Relaxed point defects in Ti8CO4 (P-4m2)

Each is one defect in a periodic cell, named by the atoms that it adds and removes. Nearby atoms may have rearranged, and its site needn't be the most stable one. Unless it was free, the lattice is the bulk crystal's, which may come from another functional.

One O vacancy (C5O19Ti40), relaxed in r2SCAN:
64
Lattice="0 4.2298 8.3704 8.4596 -4.2298 0 4.2298 8.4596 0" pbc="T T T"
C 4.22 0.012 0.004
Ti 6.344 0.001 0.003
Ti 8.472 2.097 0.048
Ti 4.225 6.344 0.04
Ti 8.439 -2.11 0.088
Ti 4.247 2.111 0.096
Ti 8.452 6.36 0.052
O 8.452 -2.111 2.134
Ti 4.194 0.008 2.093
Ti 8.487 -0.006 2.071
O 4.237 2.117 2.143
Ti 6.359 2.111 2.132
O 8.472 2.113 2.111
Ti 10.585 2.117 2.067
Ti 4.188 4.219 2.073
Ti 8.458 4.23 2.068
O 4.231 6.347 2.105
Ti 6.339 6.336 2.118
O 8.452 6.344 2.126
Ti 10.562 6.353 2.131
Ti 4.28 8.473 2.075
Ti 2.112 2.117 2.219
O 10.572 2.135 4.087
Ti 6.346 -0.001 4.206
Ti 0.017 2.119 4.208
O 2.11 2.13 4.242
Ti 4.205 2.118 4.218
O 6.315 2.117 4.154
Ti 8.435 2.126 4.188
Ti 6.339 4.227 4.225
Ti 10.587 4.222 4.202
Ti 2.119 4.273 4.219
Ti 4.249 6.335 4.177
O 6.361 6.331 4.151
Ti 8.47 6.332 4.218
O 10.591 6.335 4.152
Ti 6.339 8.438 4.225
Ti 2.116 6.346 6.128
Ti 6.325 2.119 6.197
Ti 6.361 6.333 6.199
Ti 10.587 6.351 6.186
Ti 8.462 0.066 6.283
Ti 2.105 2.107 6.251
O 2.111 4.228 6.279
O 6.338 4.225 6.302
Ti 8.469 4.174 6.262
O 10.582 4.231 6.266
Ti 4.217 4.294 6.29
Ti 4.227 8.396 6.284
O 6.344 8.452 6.299
Ti 8.462 8.454 6.277
O 10.576 8.462 6.293
O 6.34 2.118 8.338
Ti 10.577 4.208 8.301
Ti 2.112 4.253 8.311
O 6.35 6.34 8.342
O 10.576 6.339 8.3
C 0.007 4.241 8.362
C 8.47 4.215 8.35
C 4.221 8.446 8.36
Ti 6.335 8.446 8.363
C 8.46 8.46 8.354
Ti 10.584 8.472 8.364
O 6.343 10.582 8.353
